Relaxed structures from a DFT study of SiCl2F adsorbed on Si-terminated tetragonal WSi2(112)

They can include metastable forms and reference structures, such as a clean host or a free molecule. Learned potentials proposed many of the starting structures, and made any amorphous part.

A slab (Cl2FSi61W24), relaxed in rev-vdW-DF2 with the first 48 atoms held:
88
Lattice="12.8777 0 0 -3.2607 9.6582 0 0 0 25" pbc="T T F"
Si 3.079 3.092 6
Si 9.518 3.092 6
Si -0.154 6.311 6
Si 6.285 6.311 6
Si 3.051 9.531 6
Si 9.49 9.531 6
Si 5.51 2.3 6.67
Si 11.949 2.3 6.67
Si 2.276 5.519 6.67
Si 8.715 5.519 6.67
Si -0.957 8.739 6.67
Si 5.482 8.739 6.67
W 1.479 1.485 7.322
W 7.918 1.485 7.322
W 4.685 4.705 7.322
W 11.124 4.705 7.322
W 1.451 7.924 7.322
W 7.89 7.924 7.322
Si 3.887 0.671 7.973
Si 10.326 0.671 7.973
Si 0.654 3.89 7.973
Si 7.093 3.89 7.973
Si 3.86 7.109 7.973
Si 10.299 7.109 7.973
Si 3.085 3.098 8.643
Si 9.524 3.098 8.643
Si -0.148 6.317 8.643
Si 6.29 6.317 8.643
Si 3.057 9.537 8.643
Si 9.496 9.537 8.643
W 5.493 2.283 9.294
W 11.932 2.283 9.294
W 2.26 5.503 9.294
W 8.699 5.503 9.294
W -0.973 8.722 9.294
W 5.465 8.722 9.294
Si 1.462 1.468 9.946
Si 7.901 1.468 9.946
Si 4.668 4.688 9.946
Si 11.107 4.688 9.946
Si 1.435 7.907 9.946
Si 7.874 7.907 9.946
Si 3.893 0.676 10.616
Si 10.332 0.676 10.616
Si 0.66 3.896 10.616
Si 7.099 3.896 10.616
Si 3.866 7.115 10.616
Si 10.304 7.115 10.616
W 3.074 3.094 11.27
W 9.518 3.089 11.272
W -0.153 6.311 11.276
W 6.28 6.309 11.273
W 3.057 9.525 11.264
W 9.489 9.528 11.273
Si 5.511 2.299 11.873
Si 11.944 2.298 11.876
Si 2.269 5.517 11.877
Si 8.705 5.517 11.876
Si -0.96 8.738 11.871
Si 5.473 8.739 11.878
Si 1.472 1.449 12.77
Si 7.903 1.453 12.766
Si 4.668 4.67 12.755
Si 11.111 4.671 12.758
Si 1.437 7.906 12.765
Si 7.875 7.892 12.761
W 3.917 0.696 13.158
W 10.358 0.702 13.179
W 0.684 3.923 13.186
W 7.121 3.921 13.184
W 3.883 7.139 13.18
W 10.321 7.138 13.171
Si 3.084 3.032 13.891
Si 9.525 3.043 13.89
Si -0.169 6.273 13.888
Si 6.288 6.264 13.89
Si 3.052 9.486 13.885
Si 9.508 9.471 13.891
Si -0.71 2.195 14.37
Si 5.66 2.224 14.361
Si 2.479 5.424 14.373
Si 8.939 5.425 14.367
Si 5.69 8.644 14.376
Si -0.74 8.62 14.456
Si -0.785 8.652 16.795
F 0.678 8.982 17.37
Cl 1.226 0.482 17.498
Cl -1.346 6.857 17.639

A slab (Cl2FSi61W24), relaxed in rev-vdW-DF2 with the first 48 atoms held:
88
Lattice="12.8777 0 0 -3.2607 9.6582 0 0 0 25" pbc="T T F"
Si 3.079 3.092 6
Si 9.518 3.092 6
Si -0.154 6.311 6
Si 6.285 6.311 6
Si 3.051 9.531 6
Si 9.49 9.531 6
Si 5.51 2.3 6.67
Si 11.949 2.3 6.67
Si 2.276 5.519 6.67
Si 8.715 5.519 6.67
Si -0.957 8.739 6.67
Si 5.482 8.739 6.67
W 1.479 1.485 7.322
W 7.918 1.485 7.322
W 4.685 4.705 7.322
W 11.124 4.705 7.322
W 1.451 7.924 7.322
W 7.89 7.924 7.322
Si 3.887 0.671 7.973
Si 10.326 0.671 7.973
Si 0.654 3.89 7.973
Si 7.093 3.89 7.973
Si 3.86 7.109 7.973
Si 10.299 7.109 7.973
Si 3.085 3.098 8.643
Si 9.524 3.098 8.643
Si -0.148 6.317 8.643
Si 6.29 6.317 8.643
Si 3.057 9.537 8.643
Si 9.496 9.537 8.643
W 5.493 2.283 9.294
W 11.932 2.283 9.294
W 2.26 5.503 9.294
W 8.699 5.503 9.294
W -0.973 8.722 9.294
W 5.465 8.722 9.294
Si 1.462 1.468 9.946
Si 7.901 1.468 9.946
Si 4.668 4.688 9.946
Si 11.107 4.688 9.946
Si 1.435 7.907 9.946
Si 7.874 7.907 9.946
Si 3.893 0.676 10.616
Si 10.332 0.676 10.616
Si 0.66 3.896 10.616
Si 7.099 3.896 10.616
Si 3.866 7.115 10.616
Si 10.304 7.115 10.616
W 3.078 3.091 11.278
W 9.524 3.087 11.264
W -0.155 6.309 11.272
W 6.279 6.314 11.268
W 3.052 9.529 11.274
W 9.486 9.528 11.272
Si 5.508 2.298 11.87
Si 11.939 2.299 11.879
Si 2.271 5.517 11.877
Si 8.716 5.519 11.874
Si -0.968 8.737 11.876
Si 5.474 8.738 11.877
Si 1.463 1.454 12.764
Si 7.899 1.467 12.773
Si 4.678 4.672 12.764
Si 11.108 4.672 12.763
Si 1.439 7.891 12.755
Si 7.874 7.891 12.756
W 3.911 0.698 13.17
W 10.349 0.7 13.178
W 0.685 3.921 13.18
W 7.121 3.916 13.157
W 3.89 7.143 13.186
W 10.327 7.14 13.185
Si 3.097 3.033 13.899
Si 9.516 3.046 13.887
Si -0.148 6.262 13.89
Si 6.291 6.253 13.888
Si 3.035 9.494 13.884
Si 9.493 9.485 13.89
Si -0.729 2.209 14.378
Si 2.489 5.42 14.373
Si 8.868 5.439 14.361
Si -0.73 8.643 14.365
Si 5.68 8.647 14.373
Si 5.719 2.192 14.461
Si 5.865 2.054 16.792
Cl 7.852 2.187 17.346
F 5.1 3.255 17.533
Cl 5.109 0.298 17.566

A slab (Cl2FSi61W24), relaxed in rev-vdW-DF2 with the first 48 atoms held:
88
Lattice="12.8777 0 0 -3.2607 9.6582 0 0 0 25" pbc="T T F"
Si 3.079 3.092 6
Si 9.518 3.092 6
Si -0.154 6.311 6
Si 6.285 6.311 6
Si 3.051 9.531 6
Si 9.49 9.531 6
Si 5.51 2.3 6.67
Si 11.949 2.3 6.67
Si 2.276 5.519 6.67
Si 8.715 5.519 6.67
Si -0.957 8.739 6.67
Si 5.482 8.739 6.67
W 1.479 1.485 7.322
W 7.918 1.485 7.322
W 4.685 4.705 7.322
W 11.124 4.705 7.322
W 1.451 7.924 7.322
W 7.89 7.924 7.322
Si 3.887 0.671 7.973
Si 10.326 0.671 7.973
Si 0.654 3.89 7.973
Si 7.093 3.89 7.973
Si 3.86 7.109 7.973
Si 10.299 7.109 7.973
Si 3.085 3.098 8.643
Si 9.524 3.098 8.643
Si -0.148 6.317 8.643
Si 6.29 6.317 8.643
Si 3.057 9.537 8.643
Si 9.496 9.537 8.643
W 5.493 2.283 9.294
W 11.932 2.283 9.294
W 2.26 5.503 9.294
W 8.699 5.503 9.294
W -0.973 8.722 9.294
W 5.465 8.722 9.294
Si 1.462 1.468 9.946
Si 7.901 1.468 9.946
Si 4.668 4.688 9.946
Si 11.107 4.688 9.946
Si 1.435 7.907 9.946
Si 7.874 7.907 9.946
Si 3.893 0.676 10.616
Si 10.332 0.676 10.616
Si 0.66 3.896 10.616
Si 7.099 3.896 10.616
Si 3.866 7.115 10.616
Si 10.304 7.115 10.616
W 3.076 3.085 11.279
W 9.509 3.098 11.26
W -0.16 6.309 11.302
W 6.28 6.31 11.279
W 3.044 9.52 11.272
W 9.497 9.507 11.332
Si 5.502 2.305 11.871
Si 11.96 2.29 11.882
Si 2.275 5.505 11.889
Si 8.687 5.526 11.87
Si 5.475 8.732 11.878
Si -0.984 8.757 11.884
Si 7.883 1.439 12.734
Si 11.085 4.678 12.699
Si 1.5 7.884 12.653
Si 1.498 1.471 12.784
Si 4.678 4.669 12.76
Si 7.869 7.907 12.762
W 3.949 0.711 13.176
W 10.328 0.722 13.159
W 0.685 3.92 13.179
W 7.122 3.919 13.179
W 3.898 7.144 13.187
W 10.321 7.099 13.265
Si 9.477 3.038 13.838
Si 12.683 0.095 13.917
Si 3.094 3.031 13.905
Si -0.181 6.171 13.941
Si 6.321 6.278 13.896
Si 3.069 9.477 13.897
Si -0.401 8.477 14.319
Si 5.767 2.189 14.363
Si 11.851 2.535 14.416
Si 2.557 5.378 14.393
Si 5.665 8.688 14.393
Si 8.922 5.344 14.489
Si 9.845 8.04 15.476
F 8.54 8.038 16.427
Cl 8.962 5.049 16.584
Cl -1.536 8.475 16.908

A slab (Cl2FSi61W24), relaxed in rev-vdW-DF2 with the first 48 atoms held:
88
Lattice="12.8777 0 0 -3.2607 9.6582 0 0 0 25" pbc="T T F"
Si 3.079 3.092 6
Si 9.518 3.092 6
Si -0.154 6.311 6
Si 6.285 6.311 6
Si 3.051 9.531 6
Si 9.49 9.531 6
Si 5.51 2.3 6.67
Si 11.949 2.3 6.67
Si 2.276 5.519 6.67
Si 8.715 5.519 6.67
Si -0.957 8.739 6.67
Si 5.482 8.739 6.67
W 1.479 1.485 7.322
W 7.918 1.485 7.322
W 4.685 4.705 7.322
W 11.124 4.705 7.322
W 1.451 7.924 7.322
W 7.89 7.924 7.322
Si 3.887 0.671 7.973
Si 10.326 0.671 7.973
Si 0.654 3.89 7.973
Si 7.093 3.89 7.973
Si 3.86 7.109 7.973
Si 10.299 7.109 7.973
Si 3.085 3.098 8.643
Si 9.524 3.098 8.643
Si -0.148 6.317 8.643
Si 6.29 6.317 8.643
Si 3.057 9.537 8.643
Si 9.496 9.537 8.643
W 5.493 2.283 9.294
W 11.932 2.283 9.294
W 2.26 5.503 9.294
W 8.699 5.503 9.294
W -0.973 8.722 9.294
W 5.465 8.722 9.294
Si 1.462 1.468 9.946
Si 7.901 1.468 9.946
Si 4.668 4.688 9.946
Si 11.107 4.688 9.946
Si 1.435 7.907 9.946
Si 7.874 7.907 9.946
Si 3.893 0.676 10.616
Si 10.332 0.676 10.616
Si 0.66 3.896 10.616
Si 7.099 3.896 10.616
Si 3.866 7.115 10.616
Si 10.304 7.115 10.616
W 3.085 3.087 11.264
W 9.517 3.091 11.278
W -0.16 6.314 11.268
W 6.284 6.309 11.272
W 3.047 9.528 11.272
W 9.491 9.529 11.274
Si 5.501 2.299 11.879
Si 11.946 2.298 11.87
Si 2.277 5.519 11.874
Si 8.71 5.517 11.877
Si -0.965 8.738 11.877
Si 5.471 8.737 11.876
Si 1.46 1.467 12.773
Si 7.902 1.454 12.764
Si 4.67 4.672 12.763
Si 11.117 4.671 12.764
Si 1.435 7.89 12.756
Si 7.878 7.891 12.755
W 3.91 0.7 13.178
W 10.35 0.698 13.17
W 0.682 3.916 13.157
W 7.124 3.921 13.18
W 3.888 7.14 13.185
W 10.329 7.143 13.186
Si 3.077 3.046 13.887
Si 9.536 3.032 13.899
Si -0.148 6.253 13.888
Si 6.29 6.262 13.89
Si 3.055 9.485 13.89
Si 9.474 9.493 13.884
Si 5.71 2.209 14.378
Si 2.43 5.439 14.361
Si 8.928 5.419 14.373
Si -0.758 8.646 14.373
Si 5.71 8.642 14.365
Si -0.719 2.19 14.461
Si -0.57 2.038 16.792
Cl 1.417 2.182 17.345
F 11.533 3.226 17.543
Cl 11.566 0.269 17.551

A slab (Cl2FSi61W24), relaxed in rev-vdW-DF2 with the first 48 atoms held:
88
Lattice="12.8777 0 0 -3.2607 9.6582 0 0 0 25" pbc="T T F"
Si 3.079 3.092 6
Si 9.518 3.092 6
Si -0.154 6.311 6
Si 6.285 6.311 6
Si 3.051 9.531 6
Si 9.49 9.531 6
Si 5.51 2.3 6.67
Si 11.949 2.3 6.67
Si 2.276 5.519 6.67
Si 8.715 5.519 6.67
Si -0.957 8.739 6.67
Si 5.482 8.739 6.67
W 1.479 1.485 7.322
W 7.918 1.485 7.322
W 4.685 4.705 7.322
W 11.124 4.705 7.322
W 1.451 7.924 7.322
W 7.89 7.924 7.322
Si 3.887 0.671 7.973
Si 10.326 0.671 7.973
Si 0.654 3.89 7.973
Si 7.093 3.89 7.973
Si 3.86 7.109 7.973
Si 10.299 7.109 7.973
Si 3.085 3.098 8.643
Si 9.524 3.098 8.643
Si -0.148 6.317 8.643
Si 6.29 6.317 8.643
Si 3.057 9.537 8.643
Si 9.496 9.537 8.643
W 5.493 2.283 9.294
W 11.932 2.283 9.294
W 2.26 5.503 9.294
W 8.699 5.503 9.294
W -0.973 8.722 9.294
W 5.465 8.722 9.294
Si 1.462 1.468 9.946
Si 7.901 1.468 9.946
Si 4.668 4.688 9.946
Si 11.107 4.688 9.946
Si 1.435 7.907 9.946
Si 7.874 7.907 9.946
Si 3.893 0.676 10.616
Si 10.332 0.676 10.616
Si 0.66 3.896 10.616
Si 7.099 3.896 10.616
Si 3.866 7.115 10.616
Si 10.304 7.115 10.616
W 3.079 3.091 11.277
W 9.514 3.089 11.272
W -0.156 6.309 11.275
W 6.291 6.306 11.264
W 3.046 9.534 11.269
W 9.49 9.528 11.271
Si 5.502 2.299 11.877
Si 11.938 2.297 11.876
Si 2.273 5.519 11.868
Si 8.706 5.519 11.879
Si -0.961 8.737 11.876
Si 5.484 8.738 11.874
Si 1.466 1.452 12.758
Si 7.901 1.452 12.754
Si 4.668 4.687 12.772
Si 11.107 4.673 12.763
Si 1.444 7.89 12.771
Si 7.875 7.891 12.765
W 3.917 0.704 13.187
W 10.354 0.701 13.184
W 0.676 3.917 13.171
W 7.116 3.919 13.179
W 3.89 7.136 13.153
W 10.33 7.14 13.18
Si 9.521 3.046 13.889
Si 3.066 3.059 13.889
Si -0.136 6.255 13.893
Si 6.284 6.268 13.887
Si 3.057 9.471 13.891
Si 9.496 9.484 13.888
Si -0.712 2.21 14.369
Si 5.707 2.208 14.374
Si 8.917 5.428 14.379
Si -0.751 8.644 14.372
Si 5.626 8.665 14.363
Si 2.474 5.42 14.45
Si 2.5 5.559 16.781
Cl 1.776 7.391 17.401
F 1.631 4.441 17.535
Cl 4.44 5.351 17.458
